Relaxed point defects in YZnAsO (P63mc)

Each is one defect in a periodic cell, named by the atoms that it adds and removes. Nearby atoms may have rearranged, and its site needn't be the most stable one. Unless it was free, the lattice is the bulk crystal's, which may come from another functional.

Y in place of one O atom (As14O13Y15Zn14, charge -3, atomic moments summing to 2.9 μB), loosely relaxed in r2SCAN+rVV10:
56
Lattice="1.9615 10.1924 0 -7.8461 6.7949 0 -1.9615 3.3975 10.5018" pbc="T T T"
Zn -3.933 6.806 0.033
Zn 0.011 6.765 0.038
Zn -1.97 3.414 0.062
Zn -5.868 10.153 0.075
Zn -1.904 10.205 0.079
Zn -3.946 13.575 0.061
As -0.009 2.236 0.665
As -5.894 5.658 0.662
As 0.055 9.028 0.701
As -1.965 5.673 0.757
As -3.868 9.066 0.776
As -5.883 12.409 0.775
As -1.964 12.477 0.776
Y -5.866 16.982 2.299
Y -0.034 4.381 2.835
Y -1.851 7.951 2.84
Y -4.025 4.627 2.867
Y -3.881 11.346 2.873
Y -5.441 8.21 3.138
Y -0.407 11.623 3.145
Y -5.937 14.209 3.1
O -2.062 3.658 3.395
O -0.169 6.586 3.397
O -3.693 6.768 3.393
O -2.08 10.12 3.384
O -5.845 10.373 3.385
O -3.828 13.535 3.384
Zn -5.933 17.006 4.996
Zn -1.987 3.431 5.402
Zn -3.888 6.803 5.394
Zn -5.891 10.214 5.393
Zn -1.972 10.176 5.387
Zn -7.859 13.547 5.396
Zn -3.93 13.592 5.389
As -3.959 4.555 6.118
As -5.89 7.921 6.113
As -1.939 7.934 6.133
As -7.854 11.307 6.134
As -3.924 11.328 6.122
As -0.005 11.325 6.128
As -5.908 14.728 6.129
Y -7.812 9.014 8.04
Y -1.971 5.711 8.082
Y -3.945 9.05 8.114
Y -1.996 12.42 8.075
Y -5.898 12.48 8.115
Y -3.944 15.845 8.088
Y -7.831 15.867 8.092
O -1.977 3.42 8.343
O -5.86 10.206 8.534
O -1.969 10.155 8.541
O -3.937 6.803 8.558
O -7.834 13.61 8.57
O -3.933 13.595 8.573
O -5.861 16.953 8.556
Zn -1.951 3.384 10.204

Y in place of one O atom (As14O13Y15Zn14, charge +2, atomic moments summing to 2.3 μB), loosely relaxed in r2SCAN+rVV10:
56
Lattice="1.9615 10.1924 0 -7.8461 6.7949 0 -1.9615 3.3975 10.5018" pbc="T T T"
Zn 1.943 10.191 0.019
Zn -4.039 13.704 0
Zn -1.827 3.384 0.109
Zn -4.006 6.69 0.132
Zn -0.021 6.932 0.131
Zn -5.918 10.022 0.075
Zn -1.778 10.232 0.074
As -3.775 9.04 0.596
As -5.934 12.355 0.603
As -2.02 12.588 0.579
As -1.942 5.673 0.757
As -6.011 5.7 1.049
As 0.016 2.123 1.072
As 0.127 9.136 1.115
Y -3.925 11.323 2.552
Y -5.324 8.265 2.802
Y -0.6 11.652 2.78
Y -5.86 14.05 2.841
Y -0.097 4.407 2.852
Y -3.991 4.685 2.868
Y -1.801 7.91 2.858
O -2.132 3.578 3.327
O -2.215 10.154 3.298
O -5.805 10.417 3.29
O -3.769 13.378 3.323
O -0.068 6.568 3.374
O -3.695 6.863 3.36
Y -5.878 16.989 3.444
Zn -1.968 3.438 5.331
Zn -2.075 10.167 5.293
Zn -5.865 10.281 5.281
Zn -3.853 13.486 5.323
Zn -3.879 6.805 5.368
Zn -0.047 6.769 5.382
As -0.024 11.299 5.781
As -5.899 7.963 5.857
As -5.856 14.682 5.885
As -3.943 4.547 6.057
As -1.958 7.958 6.128
As -7.845 11.301 6.081
As -3.949 11.292 6.205
Zn -5.894 16.964 6.328
Y -1.958 5.647 8.008
Y -1.956 12.449 7.977
Y -7.86 9.177 8.07
Y -5.863 12.434 8.112
Y -3.791 15.811 8.134
Y -3.925 9.078 8.174
Y -7.969 15.785 8.164
O -5.933 17.053 8.431
O -1.972 3.385 8.561
O -3.844 6.774 8.593
O -5.951 10.133 8.618
O -1.939 10.272 8.617
O -7.88 13.517 8.574
O -3.806 13.602 8.58

Y in place of one O atom (As14O13Y15Zn14, charge +4, atomic moments summing to 0.8 μB), loosely relaxed in r2SCAN+rVV10:
56
Lattice="1.9615 10.1924 0 -7.8461 6.7949 0 -1.9615 3.3975 10.5018" pbc="T T T"
Zn 1.912 10.181 0.016
Zn -4.074 13.719 0.035
Zn -1.839 3.409 0.09
Zn -3.977 6.707 0.13
Zn -0.008 6.95 0.139
Zn -5.902 10.018 0.063
Zn -1.74 10.216 0.072
As -3.747 9.061 0.623
As -5.943 12.33 0.629
As -2.043 12.594 0.566
As -1.927 5.688 0.768
As 0.011 2.113 1.074
As -6.015 5.737 1.081
As 0.157 9.144 1.223
Y -5.361 8.239 2.644
Y -3.936 11.319 2.647
Y -0.555 11.657 2.632
Y -5.881 14.047 2.803
Y -0.099 4.403 2.855
Y -3.971 4.692 2.863
Y -1.814 7.902 2.885
O -2.134 3.542 3.304
O -3.744 6.897 3.335
O -2.155 10.208 3.27
O -5.809 10.338 3.269
O -3.791 13.418 3.309
O -0.058 6.568 3.382
Y -5.936 16.948 3.786
Zn -1.956 3.433 5.309
Zn -3.863 6.812 5.342
Zn -5.878 10.224 5.266
Zn -2.067 10.173 5.263
Zn -3.857 13.502 5.307
Zn -0.049 6.767 5.387
As 0.018 11.278 5.68
As -5.941 7.898 5.76
As -5.86 14.724 5.862
As -3.933 4.547 6.018
As -1.959 7.975 6.12
As -7.835 11.293 6.07
As -3.963 11.287 6.146
Zn -5.91 16.976 6.532
Y -1.952 12.439 7.896
Y -1.954 5.64 7.974
Y -7.867 9.228 8.11
Y -5.849 12.425 8.097
Y -3.726 15.77 8.118
Y -3.905 9.094 8.174
Y -7.998 15.764 8.213
O -6.017 17.119 8.499
O -1.997 3.375 8.559
O -3.837 6.77 8.59
O -5.931 10.149 8.617
O -1.937 10.297 8.623
O -7.877 13.494 8.577
O -3.77 13.576 8.589

Y in place of one O atom (As14O13Y15Zn14, charge -2, atomic moments summing to 0.7 μB), loosely relaxed in r2SCAN+rVV10:
56
Lattice="1.9615 10.1924 0 -7.8461 6.7949 0 -1.9615 3.3975 10.5018" pbc="T T T"
Zn -1.87 3.407 0.102
Zn -4.054 6.668 0.107
Zn -0.047 6.951 0.13
Zn -5.941 10.069 0.088
Zn -1.849 10.245 0.078
Zn -4.06 13.745 0.074
As -3.828 9.011 0.612
As -5.969 12.394 0.629
As -2.037 12.597 0.598
As -1.969 5.693 0.763
As -0.019 2.155 1.002
As 0.097 9.188 1.02
As -6.061 5.744 1.058
Y -3.982 11.319 2.526
Y -0.11 4.343 2.907
Y -4.105 4.724 2.931
Y -1.743 8.009 2.891
Y -5.378 8.214 2.918
Y -0.705 11.732 2.903
Y -5.873 14.127 2.926
O -5.835 10.402 3.344
Y -6.14 17.128 3.347
O -2.188 3.69 3.395
O -0.085 6.543 3.372
O -3.6 6.915 3.399
O -2.308 10.15 3.369
O -3.805 13.315 3.399
Zn -4.166 15.977 4.81
Zn -5.907 10.231 5.321
Zn -1.996 10.236 5.349
Zn -2.044 3.388 5.382
Zn -3.819 6.945 5.402
Zn -3.962 13.412 5.4
Zn -7.857 13.569 5.351
As 0.122 11.244 5.87
As -5.985 7.939 6.026
As -4.011 4.61 6.09
As -7.897 11.307 6.093
As -5.919 14.769 6.085
As -1.885 7.996 6.175
As -3.969 11.229 6.267
Y -7.908 9.056 7.997
Y -1.98 12.461 8.029
Y -1.978 5.686 8.087
Y -5.904 12.439 8.118
Y -7.867 15.9 8.109
Y -3.965 15.884 8.139
Y -3.953 9.065 8.199
O -1.988 3.408 8.527
O -3.895 6.795 8.582
O -5.983 10.104 8.591
O -1.942 10.283 8.616
O -7.882 13.556 8.574
O -3.878 13.613 8.577
O -5.945 17.07 8.556
Zn -1.991 3.428 10.486

Y in place of one O atom (As14O13Y15Zn14, charge -4, atomic moments summing to 2.3 μB), loosely relaxed in r2SCAN+rVV10:
56
Lattice="1.9615 10.1924 0 -7.8461 6.7949 0 -1.9615 3.3975 10.5018" pbc="T T T"
Zn -1.969 3.411 0.047
Zn 0.008 6.767 0.031
Zn -3.937 6.802 0.054
Zn -5.868 10.161 0.073
Zn -1.922 10.205 0.077
Zn -3.945 13.59 0.076
As -0.006 2.239 0.648
As 0.056 9.039 0.647
As -5.916 5.678 0.679
As -1.965 5.667 0.759
As -3.879 9.064 0.784
As -5.886 12.419 0.78
As -1.963 12.477 0.776
Y -5.906 17.017 2.272
Y -0.019 4.394 2.85
Y -1.822 7.975 2.845
Y -4.043 4.619 2.89
Y -3.923 11.327 2.892
Y -5.928 14.256 3.114
Y -5.454 8.136 3.153
Y -0.403 11.601 3.151
O -2.041 3.65 3.402
O -0.169 6.593 3.394
O -3.651 6.761 3.402
O -2.097 10.132 3.388
O -5.871 10.322 3.39
O -3.825 13.516 3.384
Zn -5.874 16.973 4.944
Zn -1.988 3.419 5.407
Zn -3.881 6.806 5.394
Zn -5.889 10.198 5.393
Zn -1.967 10.182 5.391
Zn -7.85 13.557 5.39
Zn -3.934 13.592 5.386
As -3.961 4.554 6.124
As -5.88 7.922 6.139
As -1.931 7.935 6.138
As -7.85 11.31 6.13
As -3.927 11.326 6.126
As 0.012 11.316 6.129
As -5.902 14.729 6.14
Y -7.81 9.019 8.042
Y -1.966 5.719 8.085
Y -3.949 9.05 8.115
Y -2.002 12.422 8.072
Y -5.906 12.477 8.116
Y -3.951 15.846 8.095
Y -7.833 15.875 8.096
O -1.963 3.424 8.307
O -3.945 6.813 8.542
O -1.978 10.148 8.532
O -5.853 10.21 8.552
O -7.828 13.625 8.566
O -3.954 13.595 8.569
O -5.861 16.956 8.566
Zn -1.952 3.396 10.167

Y in place of one As atom (As13O14Y15Zn14, charge +2), loosely relaxed in r2SCAN+rVV10:
56
Lattice="1.9615 10.1924 0 -7.8461 6.7949 0 -1.9615 3.3975 10.5018" pbc="T T T"
Zn -3.923 6.725 0.082
Zn -0.005 6.921 0.091
Zn -2.145 10.172 0.131
Zn -4.003 13.643 0.133
Zn -1.528 3.116 0.192
As -1.927 5.61 0.749
As 0.022 9.25 0.779
As -5.997 12.346 0.795
As -1.961 12.502 0.779
As -6.016 5.827 0.906
As -4.14 8.99 0.928
Y -7.211 8.724 1.679
Y -3.887 4.43 2.8
Y -1.904 7.955 2.769
Y -4.03 11.344 2.799
Y -5.887 14.795 2.835
Y -0.163 4.768 2.984
Y -0.28 11.35 2.961
O -6.22 10.006 3.223
O -3.984 13.588 3.232
O -5.87 17.402 3.198
O -1.971 3.392 3.33
O -0.001 6.95 3.333
O -2.118 10.176 3.311
Y -5.376 7.621 3.364
O -3.542 6.576 3.491
Zn -3.994 13.571 5.238
Zn -5.894 17.132 5.22
Zn -5.994 10.116 5.255
Zn -2.072 10.185 5.329
Zn -1.995 3.397 5.366
Zn -7.805 13.709 5.381
Zn -3.767 6.678 5.565
As -5.839 14.867 5.948
As -4.042 11.307 5.963
As -0.062 11.308 5.99
As -7.868 11.374 5.985
As -5.83 7.886 6.134
As -1.943 7.984 6.14
As -2.046 14.63 6.089
Y -1.956 5.652 7.982
Y -7.834 9.056 8.032
Y -5.881 12.426 7.98
Y -2.047 12.445 8.036
Y -7.848 15.941 8.052
Y -3.904 9.015 8.206
Y -3.918 15.846 8.215
O -1.998 3.266 8.344
O -7.727 13.686 8.341
O -3.865 6.727 8.636
O -5.902 10.194 8.583
O -1.984 10.252 8.584
O -4.031 13.557 8.618
O -5.9 17.056 8.625
Zn -2.009 3.586 10.216
Zn -7.902 13.574 10.223

Y in place of one As atom (As13O14Y15Zn14, charge +4), relaxed in r2SCAN+rVV10:
56
Lattice="1.9615 10.1924 0 -7.8461 6.7949 0 -1.9615 3.3975 10.5018" pbc="T T T"
Zn -3.814 6.655 0.136
Zn 0.179 6.976 0.077
Zn -1.921 10.08 0.065
Zn -3.938 13.421 0.132
As -5.884 5.598 0.821
As -3.936 8.992 0.818
As 0.24 9.326 0.8
As -5.97 12.185 0.806
As -1.697 5.621 0.893
As -1.839 12.33 0.935
Y -0.301 2.463 1.765
Y -2.003 7.925 2.835
Y -4.005 11.33 2.799
Y -5.821 14.686 2.751
Y -3.879 4.445 2.872
Y -5.623 7.758 2.939
O -7.913 7.471 3.082
O -6.437 9.966 3.08
Y -0.389 11.099 3.239
O -3.916 13.552 3.241
O -1.763 3.287 3.258
Y -0.018 4.981 3.26
O -3.774 6.653 3.374
O 0.016 7.113 3.389
O -2.246 10.062 3.419
Zn -6.015 10.095 5.148
Zn -5.88 17.175 5.141
Zn -1.872 3.348 5.336
Zn -3.952 13.574 5.263
Zn -3.875 6.695 5.396
Zn -2.127 10.177 5.481
Zn -7.786 13.769 5.469
As -4.114 11.322 5.938
As -5.811 14.91 5.89
As -3.904 4.414 6.004
As -5.849 7.912 6.004
As -1.985 7.925 6.115
As -0.043 11.274 6.08
As -7.808 11.394 6.057
Y -1.969 5.66 7.961
Y -3.871 9.113 8.038
Y -3.948 15.782 7.999
Y -7.781 8.994 8.113
Y -5.848 12.396 8.115
Y -1.902 12.509 8.133
Y -7.834 15.816 8.139
O -1.847 3.395 8.48
O -3.976 6.793 8.53
O -7.778 13.547 8.48
O -5.829 10.135 8.624
O -1.935 10.275 8.59
O -3.93 13.559 8.564
O -5.844 16.919 8.634
Zn -4.37 7.058 10.366
Zn -9.46 10.575 10.393
Zn -8.012 13.128 10.385

Y in place of one As atom (As13O14Y15Zn14, charge +6), loosely relaxed in r2SCAN+rVV10:
56
Lattice="1.9615 10.1924 0 -7.8461 6.7949 0 -1.9615 3.3975 10.5018" pbc="T T T"
Zn -3.829 6.694 0.031
Zn 0.038 6.959 0.017
Zn -2.091 10.138 0.01
Zn -3.916 13.57 0.137
As -1.789 5.621 0.861
As -5.858 5.727 0.894
As -4.027 8.938 0.897
As -0.041 9.225 0.905
As -1.892 12.368 0.898
As -5.97 12.452 0.892
Y -0.019 2.262 1.715
Y -3.879 4.437 2.85
Y -1.961 7.931 2.946
Y -3.981 11.368 2.85
Y -5.827 14.767 2.855
O -1.532 3.143 3.093
O -7.842 7.34 3.096
O -6.37 9.92 3.078
Y 0.005 4.93 3.176
Y -5.541 7.717 3.176
Y -0.349 11.126 3.202
O -3.914 13.602 3.259
O -3.705 6.608 3.418
O 0.043 7.065 3.415
O -2.225 10.101 3.418
Zn -1.843 3.323 5.225
Zn -6 10.094 5.184
Zn -5.892 17.145 5.211
Zn -3.96 13.602 5.265
Zn -3.844 6.671 5.454
Zn -2.122 10.204 5.455
Zn -7.787 13.738 5.456
As -3.868 4.383 5.943
As -4.103 11.336 5.936
As -5.838 7.896 6.049
As -7.833 11.37 6.01
As -5.831 14.89 5.96
As -1.972 7.954 6.101
As -0.047 11.306 6.059
Y -1.978 5.642 7.877
Y -3.884 9.093 8.028
Y -5.9 12.395 8.025
Y -2.021 12.505 8.007
Y -3.979 15.812 8.032
Y -7.792 9.037 8.052
Y -7.861 15.905 8.062
O -3.904 6.722 8.55
O -1.966 10.288 8.546
O -3.994 13.564 8.532
O -1.945 3.432 8.559
O -5.852 10.162 8.561
O -7.876 13.579 8.557
O -5.872 16.998 8.643
Zn -4.277 6.987 10.399
Zn -7.487 13.794 10.413
Zn -7.847 19.972 10.408

Y in place of one As atom (As13O14Y15Zn14, charge -2), loosely relaxed in r2SCAN+rVV10:
56
Lattice="1.9615 10.1924 0 -7.8461 6.7949 0 -1.9615 3.3975 10.5018" pbc="T T T"
Zn -3.862 6.782 0.26
Zn 0.158 6.951 0.257
Zn -1.89 10.109 0.262
Zn -4.02 13.409 0.269
Y -1.104 2.966 0.556
As -5.893 5.591 0.847
As 0.309 9.33 0.837
As -1.82 5.691 0.889
As -5.988 12.111 0.922
As -1.834 12.469 0.873
As -3.948 9.092 1.009
O -7.849 9.193 2.395
Y -6.053 7.935 2.843
Y -3.922 4.625 2.878
Y -1.969 7.943 2.941
Y -3.615 11.431 2.884
Y -5.846 14.66 2.934
Y -0.097 4.63 3.112
Y 0.167 11.332 3.196
O -3.841 6.775 3.403
O 0.012 6.928 3.429
O -1.817 10.182 3.42
O -3.844 13.641 3.386
O -5.86 16.805 3.442
O -2.129 3.498 3.467
Zn -5.641 10.415 4.642
Zn -3.993 6.873 5.393
Zn -1.84 10.164 5.448
Zn -7.802 13.592 5.446
Zn -3.802 13.616 5.409
Zn -5.712 17.002 5.449
Zn -1.96 3.446 5.465
As -5.847 8.267 5.743
As -7.603 11.211 5.918
As -3.813 11.342 6.076
As -5.812 14.733 6.118
As -1.961 7.905 6.157
As 0.104 11.329 6.152
As -3.916 4.651 6.281
Y -1.418 5.347 7.925
Y -5.702 12.42 8.024
Y -7.444 8.747 8.212
Y -3.934 9.308 8.203
Y -1.739 12.572 8.272
Y -8.007 15.72 8.295
Y -4.176 15.656 8.382
O -1.537 3.179 8.52
Zn -3.659 6.579 8.497
O -5.369 7.558 8.528
O -7.553 13.479 8.541
O -5.848 10.347 8.727
O -1.897 10.354 8.728
O -3.876 13.435 8.742
O -6.095 16.776 8.751
Zn -9.428 10.621 10.427
Zn -8.016 13.085 10.47

Y in place of one As atom (As13O14Y15Zn14, charge -4), loosely relaxed in r2SCAN+rVV10:
56
Lattice="1.9615 10.1924 0 -7.8461 6.7949 0 -1.9615 3.3975 10.5018" pbc="T T T"
Zn -6.334 9.38 0.034
Zn 0.079 7.058 0.15
Zn -2.023 10.222 0.145
Zn -3.885 13.608 0.14
Y -1.601 2.74 0.194
Zn -3.875 6.724 0.203
As -5.944 5.693 0.826
As 0.112 9.335 0.833
As -4.024 9.052 0.855
As -5.824 12.455 0.9
As -1.876 5.585 0.955
As -2.081 12.396 1.186
O -0.449 2.318 2.458
Y -6.294 8.019 2.782
Y 0.054 4.425 2.863
Y -4.167 4.616 2.915
Y -2.094 7.824 2.888
Y -5.979 14.642 2.873
Y -3.924 11.265 3.01
Y -0.055 11.142 3.14
O -5.831 10.169 3.321
O -4.023 6.809 3.392
O -0.077 6.865 3.382
O -4.072 13.602 3.438
O -5.953 16.767 3.431
O -2.078 9.998 3.453
Zn -2.16 3.444 4.805
Zn -5.879 10.177 5.338
Zn -4.001 6.798 5.385
Zn -7.888 13.506 5.366
Zn -3.976 13.585 5.442
Zn -5.956 16.914 5.442
Zn -1.967 10.126 5.464
As -7.946 11.188 5.912
As -5.959 7.921 6.028
As -0.046 11.399 6.047
As -3.954 4.537 6.117
As -3.935 11.297 6.124
As -2.015 7.868 6.179
As -5.979 14.66 6.176
Y -1.784 5.512 7.896
Y -7.716 8.937 8.145
Y -3.921 15.797 8.112
Y -5.853 12.375 8.174
Y -1.868 12.724 8.241
Y -7.949 15.85 8.17
Y -3.835 9.018 8.311
O -1.695 3.218 8.464
O -1.882 10.514 8.628
O -7.726 13.354 8.581
O -5.851 10.151 8.677
O -4.04 13.55 8.654
O -5.904 16.923 8.658
O -4.574 7.083 8.889
Zn -1.73 7.964 10.219
Zn -9.686 10.629 10.391

Y in place of one As atom (As13O14Y15Zn14, charge +1, atomic moments summing to 0.7 μB), loosely relaxed in r2SCAN+rVV10:
56
Lattice="1.9615 10.1924 0 -7.8461 6.7949 0 -1.9615 3.3975 10.5018" pbc="T T T"
Zn -3.936 6.708 0.128
Zn -0.049 6.843 0.076
Zn -2.145 10.171 0.137
Zn -4 13.697 0.132
Zn -1.437 3.022 0.227
As -1.955 5.532 0.738
As -0.045 9.134 0.785
As -5.968 12.389 0.772
As -1.967 12.495 0.75
As -6.082 5.879 0.914
As -4.132 9 0.899
Y -7.017 8.802 1.66
Y -3.91 4.386 2.781
Y -1.909 7.965 2.764
Y -4.043 11.298 2.783
Y -5.908 14.68 2.778
Y -0.198 11.358 2.865
Y -0.202 4.723 2.973
O -7.827 7.319 3.187
O -6.175 10.156 3.236
O -3.98 13.527 3.229
O -0.036 6.9 3.335
O -2.094 10.189 3.285
O -2.018 3.388 3.364
Y -5.406 7.456 3.359
O -3.521 6.525 3.497
Zn -3.987 13.556 5.234
Zn -5.903 17.161 5.198
Zn -5.965 10.135 5.254
Zn -2.045 10.207 5.286
Zn -2.01 3.411 5.388
Zn -7.801 13.689 5.386
Zn -3.752 6.687 5.575
As -5.831 14.886 5.89
As -4.015 11.303 5.999
As -0.057 11.327 6.011
As -7.866 11.36 6.016
As -5.83 7.903 6.127
As -1.928 8.001 6.132
As -2.056 14.635 6.108
Y -1.949 5.661 7.997
Y -5.864 12.416 8.007
Y -7.83 15.968 8.041
Y -7.865 9.092 8.084
Y -2.041 12.443 8.07
Y -3.907 8.998 8.212
Y -3.901 15.855 8.222
O -7.646 13.738 8.297
O -2.029 3.317 8.428
O -3.859 6.717 8.627
O -5.911 10.18 8.617
O -1.988 10.231 8.571
O -4.02 13.564 8.617
O -5.881 17.079 8.622
Zn -7.96 13.631 10.162
Zn -2.226 3.719 10.317

Y in place of one As atom (As13O14Y15Zn14, charge +5, atomic moments summing to 0.5 μB), loosely relaxed in r2SCAN+rVV10:
56
Lattice="1.9615 10.1924 0 -7.8461 6.7949 0 -1.9615 3.3975 10.5018" pbc="T T T"
Zn 0.063 6.948 0.047
Zn -2.067 10.136 0.028
Zn -3.836 6.692 0.069
Zn -3.91 13.55 0.129
As -1.783 5.609 0.865
As -5.884 5.708 0.866
As -4.029 8.968 0.869
As 0.009 9.235 0.864
As -5.954 12.399 0.87
As -1.878 12.377 0.897
Y -0.063 2.304 1.756
Y -3.881 4.439 2.849
Y -4.001 11.347 2.838
Y -5.826 14.781 2.829
Y -1.97 7.926 2.904
O -1.585 3.174 3.145
O -7.844 7.327 3.107
Y -5.542 7.72 3.145
O -6.346 9.944 3.106
Y 0.001 4.944 3.196
Y -0.36 11.115 3.199
O -3.918 13.594 3.246
O -3.709 6.614 3.409
O 0.038 7.082 3.402
O -2.231 10.085 3.414
Zn -6.005 10.101 5.202
Zn -5.891 17.141 5.203
Zn -1.85 3.325 5.255
Zn -3.944 13.599 5.259
Zn -3.837 6.672 5.453
Zn -2.125 10.183 5.458
Zn -7.791 13.747 5.454
As -4.097 11.336 5.939
As -5.82 14.88 5.937
As -3.87 4.391 5.962
As -5.839 7.895 6.036
As -0.052 11.293 6.048
As -7.837 11.382 6.026
As -1.971 7.939 6.119
Y -1.966 5.653 7.985
Y -3.891 9.094 8.036
Y -5.883 12.402 8.039
Y -1.995 12.49 8.028
Y -3.972 15.808 8.019
Y -7.799 9.024 8.065
Y -7.851 15.894 8.069
O -1.926 3.379 8.486
O -3.954 6.757 8.508
O -7.81 13.601 8.49
O -3.977 13.565 8.543
O -5.854 10.158 8.583
O -1.962 10.277 8.568
O -5.864 16.98 8.634
Zn -4.174 6.927 10.39
Zn -7.72 13.642 10.404
Zn -7.814 20.261 10.397

Y in place of one As atom (As13O14Y15Zn14, charge -1, atomic moments summing to 0.6 μB), loosely relaxed in r2SCAN+rVV10:
56
Lattice="1.9615 10.1924 0 -7.8461 6.7949 0 -1.9615 3.3975 10.5018" pbc="T T T"
Zn -6.039 9.661 0.006
Zn -3.868 6.78 0.268
Zn 0.178 6.958 0.263
Zn -1.879 10.113 0.265
Zn -4.036 13.403 0.275
Y -1.142 2.98 0.456
As 0.32 9.34 0.827
As -5.888 5.575 0.861
As -1.815 5.696 0.877
As -5.994 12.099 0.924
As -1.837 12.474 0.878
As -3.929 9.088 1.013
O -7.905 9.214 2.329
Y -6.077 7.95 2.834
Y -3.926 4.624 2.871
Y -1.974 7.943 2.937
Y -3.622 11.433 2.895
Y -5.85 14.672 2.954
Y -0.11 4.615 3.099
Y 0.151 11.348 3.186
O -3.839 6.769 3.395
O -0.001 6.927 3.437
O -1.83 10.175 3.432
O -3.838 13.649 3.422
O -5.874 16.826 3.439
O -2.148 3.515 3.51
Zn -5.639 10.395 4.632
Zn -4.003 6.865 5.362
Zn -7.809 13.581 5.448
Zn -3.814 13.625 5.444
Zn -5.724 17.006 5.446
Zn -1.954 3.439 5.485
Zn -1.859 10.159 5.457
As -5.852 8.257 5.745
As -7.584 11.201 5.91
As -3.828 11.347 6.087
As -5.828 14.741 6.134
As -1.977 7.889 6.195
As 0.092 11.318 6.163
As -3.905 4.657 6.335
Y -1.34 5.288 7.929
Y -5.694 12.442 8.053
Zn -3.592 6.612 8.233
Y -7.445 8.747 8.209
Y -3.952 9.349 8.225
Y -1.743 12.534 8.271
Y -7.981 15.73 8.282
Y -4.173 15.678 8.39
O -1.544 3.171 8.545
O -5.321 7.548 8.519
O -7.566 13.482 8.572
O -1.893 10.332 8.731
O -5.865 10.353 8.734
O -3.856 13.453 8.746
O -6.072 16.782 8.757
Zn -9.396 10.603 10.459

Y in place of one As atom (As13O14Y15Zn14, charge -3, atomic moments summing to 0.6 μB), loosely relaxed in r2SCAN+rVV10:
56
Lattice="1.9615 10.1924 0 -7.8461 6.7949 0 -1.9615 3.3975 10.5018" pbc="T T T"
Zn -6.311 9.415 0.02
Zn 0.073 7.069 0.146
Zn -3.902 13.606 0.136
Y -1.559 2.707 0.237
Zn -3.867 6.709 0.191
Zn -2.049 10.22 0.158
As -5.929 5.683 0.84
As 0.117 9.367 0.808
As -1.879 5.56 0.95
As -4.03 9.034 0.853
As -5.835 12.463 0.906
As -2.075 12.411 1.159
O -0.453 2.323 2.431
Y -6.286 8.02 2.805
Y 0.059 4.431 2.878
Y -4.156 4.616 2.92
Y -2.103 7.83 2.891
Y -5.97 14.648 2.876
Y -3.928 11.275 3.005
Y -0.056 11.152 3.153
O -5.834 10.167 3.343
O -4.03 6.807 3.392
O -0.086 6.876 3.356
O -2.076 10.01 3.449
O -4.06 13.604 3.438
O -5.958 16.781 3.439
Zn -2.161 3.444 4.829
Zn -0.053 6.721 5.339
Zn -4.011 6.798 5.382
Zn -5.887 10.188 5.365
Zn -3.977 13.586 5.441
Zn -5.953 16.912 5.449
Zn -1.974 10.131 5.462
As -7.957 11.206 5.924
As -3.964 4.542 6.136
As -5.962 7.927 6.051
As -3.935 11.3 6.131
As -0.047 11.396 6.057
As -2.021 7.871 6.161
As -5.988 14.653 6.167
Y -1.788 5.552 7.907
Y -7.761 8.969 8.129
Y -3.986 15.816 8.098
Y -5.838 12.372 8.18
Y -1.888 12.661 8.202
Y -7.958 15.842 8.158
Y -3.843 8.966 8.304
O -1.749 3.273 8.484
O -1.904 10.501 8.618
O -7.714 13.356 8.567
O -5.912 16.947 8.649
O -5.855 10.128 8.672
O -4.008 13.584 8.658
O -4.444 6.938 8.843
Zn -1.735 7.977 10.219
Zn -9.593 10.591 10.435

Y in place of one Zn atom (As14O14Y15Zn13, charge +1), loosely relaxed in r2SCAN+rVV10:
56
Lattice="1.9615 10.1924 0 -7.8461 6.7949 0 -1.9615 3.3975 10.5018" pbc="T T T"
Zn -2.015 3.445 0.064
Zn 0.011 6.739 0.076
Y -7.827 6.81 0.111
Zn -3.896 6.815 0.074
Zn -5.858 10.239 0.073
Zn -1.995 10.173 0.073
Zn -3.89 13.529 0.067
As -1.962 5.68 0.847
As -3.952 9.057 0.833
As -1.925 12.417 0.834
As -5.856 12.482 0.847
As -0.01 2.492 0.936
As -5.717 5.542 0.949
As -0.157 8.943 0.946
Y -3.919 11.324 2.848
Y -3.888 4.506 2.918
Y 0.001 4.569 2.916
Y -1.985 7.916 2.902
Y -5.831 7.965 2.92
Y -0.04 11.347 2.932
Y -5.87 14.66 2.932
O -5.88 16.993 3.232
O -5.873 10.215 3.349
O -1.95 3.393 3.386
O -3.926 6.788 3.358
O -0.003 6.806 3.382
O -1.987 10.203 3.35
O -3.909 13.558 3.364
Zn -3.91 6.784 5.347
Zn -5.893 10.187 5.333
Zn -1.988 10.208 5.335
Zn -5.878 16.973 5.255
Zn -1.959 3.391 5.383
Zn -7.844 13.604 5.373
Zn -3.931 13.567 5.351
As -5.888 7.912 6.046
As -3.939 4.525 6.089
As -1.971 7.956 6.083
As -7.846 11.332 6.088
As -3.951 11.312 6.094
As 0.005 11.3 6.055
As -5.878 14.739 6.08
Y -1.97 5.749 8.007
Y -7.786 9.019 7.988
Y -2.043 12.41 7.996
Y -3.93 9.075 8.124
Y -5.911 12.453 8.117
Y -3.915 15.839 8.117
Y -7.836 15.877 8.111
O -1.965 3.376 8.526
O -3.918 6.819 8.571
O -5.898 10.176 8.58
O -1.959 10.197 8.582
O -7.862 13.623 8.576
O -3.939 13.564 8.58
O -5.852 16.993 8.575
